Relaxed surfaces of AgHg (Pmma)

Miller indices refer to the conventional cell with roughly a = 4.9 Å, b = 3.0 Å, c = 5.2 Å. A slab's termination, or an adsorbate's site, needn't be the most stable one. Unless it was free, the lattice is the bulk crystal's, which may come from another functional.

A (001) slab (4 Ag and 4 Hg atoms), relaxed in RPBE:
8
Lattice="3.1525 0 0 0 4.9964 0 0 0 23.4888" pbc="T T F"
Hg 0 3.747 7.074
Ag 1.576 1.249 7.464
Hg 0 1.249 10.052
Ag 1.576 3.747 10.763
Ag 1.576 1.249 12.725
Hg 0 3.747 13.437
Ag 1.576 3.747 16.025
Hg 0 1.249 16.414

A (001) slab with S added as an adsorbate (16 Ag, 16 Hg and 1 S atoms), relaxed in RPBE with the first 16 atoms held:
33
Lattice="6.305 4.9964 0 -6.305 4.9964 0 0 0 23.4888" pbc="T T F"
Hg -3.153 3.747 5.824
Hg 0 3.747 5.824
Hg 3.153 3.747 5.824
Hg 0 8.744 5.824
Ag -1.576 1.249 6.214
Ag 1.576 1.249 6.214
Ag -1.576 6.245 6.214
Ag 1.576 6.245 6.214
Hg 0 1.249 8.802
Hg -3.153 6.245 8.802
Hg 0 6.245 8.802
Hg 3.153 6.245 8.802
Ag -4.729 3.747 9.513
Ag -1.576 3.747 9.513
Ag 1.576 3.747 9.513
Ag 4.729 3.747 9.513
Ag -1.562 1.267 11.459
Ag 1.573 1.267 11.459
Ag -1.561 6.23 11.46
Ag 1.571 6.231 11.461
Hg -3.189 3.75 12.245
Hg 3.201 3.75 12.247
Hg 0.007 3.747 12.26
Hg 0.006 8.744 12.296
Ag -1.804 3.75 14.769
Ag 1.826 3.751 14.776
Ag -1.507 8.752 14.945
Ag 1.526 8.752 14.943
Hg -3.137 6.251 15.115
Hg 3.157 6.253 15.124
Hg 0.01 1.011 16.043
Hg 0.01 6.496 16.062
S 0.008 3.742 16.455

A (001) slab with S added as an adsorbate (16 Ag, 16 Hg and 1 S atoms), relaxed in RPBE with the first 16 atoms held:
33
Lattice="6.305 4.9964 0 -6.305 4.9964 0 0 0 23.4888" pbc="T T F"
Hg -3.153 3.747 5.824
Hg 0 3.747 5.824
Hg 3.153 3.747 5.824
Hg 0 8.744 5.824
Ag -1.576 1.249 6.214
Ag 1.576 1.249 6.214
Ag -1.576 6.245 6.214
Ag 1.576 6.245 6.214
Hg 0 1.249 8.802
Hg -3.153 6.245 8.802
Hg 0 6.245 8.802
Hg 3.153 6.245 8.802
Ag -4.729 3.747 9.513
Ag -1.576 3.747 9.513
Ag 1.576 3.747 9.513
Ag 4.729 3.747 9.513
Ag -1.528 1.294 11.479
Ag 1.528 1.294 11.479
Ag -1.619 6.233 11.517
Ag 1.619 6.233 11.517
Hg -3.183 3.717 12.196
Hg 3.183 3.717 12.196
Hg 0 3.808 12.197
Hg 0 8.643 12.194
Ag -4.774 5.131 14.308
Ag 4.774 5.131 14.308
Ag -1.826 4.904 14.466
Ag 1.826 4.904 14.466
Hg -2.822 7.484 15.343
Hg 2.822 7.484 15.343
Hg 0 2.121 15.595
S 0 4.605 16.117
Hg 0 7.978 19.476

A (001) slab (16 Ag and 16 Hg atoms), relaxed in RPBE with the first 16 atoms held:
32
Lattice="6.305 4.9964 0 -6.305 4.9964 0 0 0 23.4888" pbc="T T F"
Hg -3.153 3.747 5.824
Hg 0 3.747 5.824
Hg 3.153 3.747 5.824
Hg 0 8.744 5.824
Ag -1.576 1.249 6.214
Ag 1.576 1.249 6.214
Ag -1.576 6.245 6.214
Ag 1.576 6.245 6.214
Hg 0 1.249 8.802
Hg -3.153 6.245 8.802
Hg 0 6.245 8.802
Hg 3.153 6.245 8.802
Ag -4.729 3.747 9.513
Ag -1.576 3.747 9.513
Ag 1.576 3.747 9.513
Ag 4.729 3.747 9.513
Ag -4.727 6.245 11.502
Ag -1.577 6.245 11.503
Ag 1.578 6.245 11.503
Ag 4.728 6.245 11.502
Hg -3.151 3.747 12.223
Hg 0.001 3.746 12.224
Hg 3.153 3.747 12.223
Hg 0.001 8.743 12.222
Ag -4.725 3.754 14.837
Ag -1.576 3.754 14.839
Ag 1.579 3.754 14.839
Ag 4.729 3.754 14.838
Hg 0.002 1.255 15.191
Hg -3.151 6.252 15.218
Hg 0.002 6.252 15.194
Hg 3.155 6.252 15.219
